RhPoAt (C2/m)

The starting structure is a guess, made by putting other elements into another crystal's structure, with its cell estimated from like compounds, by learned potentials and a fit to DFT's volumes.

Structure relaxed by r2SCAN+D3(BJ) in our DFT code. Also run on that structure: TASK (VASP). Relaxed separately: rVV10 (our DFT code).

Computing times, on virtual CPUs of a shared AMD EPYC server
Method | k-points | One run
r2SCAN+D3(BJ) (our DFT code) | 6×4×6 | 91 s on 1 CPU
r2SCAN+D3(BJ) (VASP) | 6×4×6 | not given
rVV10 (our DFT code) | 6×4×6 | 1.9 min on 1 CPU
r2SCAN+D3(BJ)-ATM+SOC (our DFT code) | 6×4×6 | 87 s on 4 CPUs
TASK (VASP) | 6×4×6 | not given
One run is the wall time to compute the 6-atom cell from scratch, at fixed geometry with those k-points, plus any analysis of its bands, orbitals and charges, which differs between methods.

Spin-orbit coupling splits the 6p bands of At and Po by 2 eV or more, so the gaps, masses and densities of states of a method without it are rough. TASK is a meta-GGA for band gaps, whose exchange depends strongly on the kinetic energy density, with LDA correlation.

Property | Method and value
Band gap (eV) | r2SCAN+D3(BJ) gives 0.00, rVV10 gives 0.00, TASK gives 0.23
Formation energy (eV/atom) | r2SCAN+D3(BJ) gives −0.352, rVV10 gives −0.242
Volume per atom (Å³) | r2SCAN+D3(BJ) gives 29.74, rVV10 gives 30.49
Bulk modulus (GPa) | rVV10 gives 37
Shear modulus (GPa) | rVV10 gives 17
Highest TO phonon at Γ (cm⁻¹) | rVV10 gives 176

It has no band gap in r2SCAN+D3(BJ). The machine-learned potential PET-MAD-S 1.6+D3(BJ) has no result, as it shrinks the cell's volume by over 3%, and such a cell with this element isn't given.

At 0 K, rVV10 finds no imaginary vibration at the zone centre.

data_RhPoAt
_symmetry_space_group_name_H-M 'C2/m'
_symmetry_Int_Tables_number 12
_cell_length_a 14.295
_cell_length_b 4.01
_cell_length_c 7.168
_cell_angle_alpha 90
_cell_angle_beta 119.7
_cell_angle_gamma 90
loop_
_atom_site_label
_atom_site_fract_x
_atom_site_fract_y
_atom_site_fract_z
Rh1 0.2516 0 0.2573
Po1 0.6414 0 0.3122
At1 0.1214 0 0.7983